Relaxed crystal structures

AgC2O2 (C2/m), relaxed in r2SCAN:
{"group": "C2/m", "cell": {"a": 5.729, "b": 10.246, "c": 4.275, "beta": 85.28}, "sites": [["Ag", "4g", 0, 0.187, 0], ["C", "4h", 0, 0.3994, 0.5], ["C", "4i", 0.3736, 0, 0.34], ["O", "4h", 0, 0.2766, 0.5], ["O", "4i", 0.2217, 0, 0.1463]]}

PbC4O4 (P4/mmm), relaxed in r2SCAN:
{"group": "P4/mmm", "cell": {"a": 6.066, "c": 3.458}, "sites": [["Pb", "1a", 0, 0, 0], ["C", "4k", 0.3788, 0.3788, 0.5], ["O", "4k", 0.233, 0.233, 0.5]]}

TlC2O2 (C2/m), relaxed in r2SCAN:
{"group": "I2/m", "cell": {"a": 7.015, "b": 7.062, "c": 8.069, "beta": 97.8}, "sites": [["Tl", "4i", 0.5401, 0, 0.2353], ["C", "8j", 0.0939, 0.1038, -0.0309], ["O", "8j", 0.2122, 0.2221, -0.0712]]}

RbC2O2 (I4/mmm), relaxed in r2SCAN:
{"group": "I4/mmm", "cell": {"a": 6.945, "c": 7.373}, "sites": [["Rb", "4d", 0, 0.5, 0.25], ["C", "8h", 0.1062, 0.1062, 0], ["O", "8h", 0.2336, 0.2336, 0]]}

LiC2O2 (I4/m), relaxed in r2SCAN:
{"group": "I4/m", "cell": {"a": 7.254, "c": 5.293}, "sites": [["Li", "4d", 0, 0.5, 0.25], ["C", "8h", 0.1416, 0.0197, 0], ["O", "8h", 0.3122, 0.044, 0]]}

LiCuC4O4 (I-4), relaxed in r2SCAN:
{"group": "I-4", "cell": {"a": 7.051, "c": 5.451}, "sites": [["Li", "2c", 0, 0.5, 0.25], ["Cu", "2d", 0, 0.5, 0.75], ["C", "8g", 0.1418, 0.0376, -0.0033], ["O", "8g", 0.3139, 0.0847, -0.0146]]}

LiC2O2 (I-4), relaxed in r2SCAN:
{"group": "I-4", "cell": {"a": 5.844, "c": 6.058}, "sites": [["Li", "2b", 0, 0, 0.5], ["Li", "2c", 0, 0.5, 0.25], ["C", "8g", 0.1523, 0.0916, -0.0107], ["O", "8g", 0.3345, 0.1977, -0.0467]]}

TlC2O2 (C2/m), relaxed in r2SCAN:
{"group": "C2/m", "cell": {"a": 5.295, "b": 13.797, "c": 4.375, "beta": 80.5}, "sites": [["Tl", "4g", 0, 0.162, 0], ["C", "4h", 0, 0.4246, 0.5], ["C", "4i", 0.3616, 0, 0.3588], ["O", "4h", 0, 0.3339, 0.5], ["O", "4i", 0.1941, 0, 0.1871]]}

LiTlC4O4 (I-4), relaxed in r2SCAN:
{"group": "I-4", "cell": {"a": 6.736, "c": 6.285}, "sites": [["Tl", "2b", 0, 0, 0.5], ["Li", "2c", 0, 0.5, 0.25], ["C", "8g", 0.1427, 0.0585, -0.0137], ["O", "8g", 0.31, 0.1266, -0.0575]]}

TlC2O2 (C2/m), relaxed in r2SCAN:
{"group": "C2/m", "cell": {"a": 13.17, "b": 7.175, "c": 3.843, "beta": 116.45}, "sites": [["Tl", "4i", 0.3093, 0, -0.0595], ["C", "8j", 0.0544, 0.1023, 0.176], ["O", "8j", 0.123, 0.221, 0.3938]]}

ZnC4O4 (C2/m), relaxed in r2SCAN:
{"group": "C2/m", "cell": {"a": 8.034, "b": 7.222, "c": 3.408, "beta": 98.55}, "sites": [["Zn", "2a", 0, 0, 0], ["C", "4h", 0, 0.3575, 0.5], ["C", "4i", 0.3842, 0, 0.3155], ["O", "4h", 0, 0.1828, 0.5], ["O", "4i", 0.2488, 0, 0.087]]}
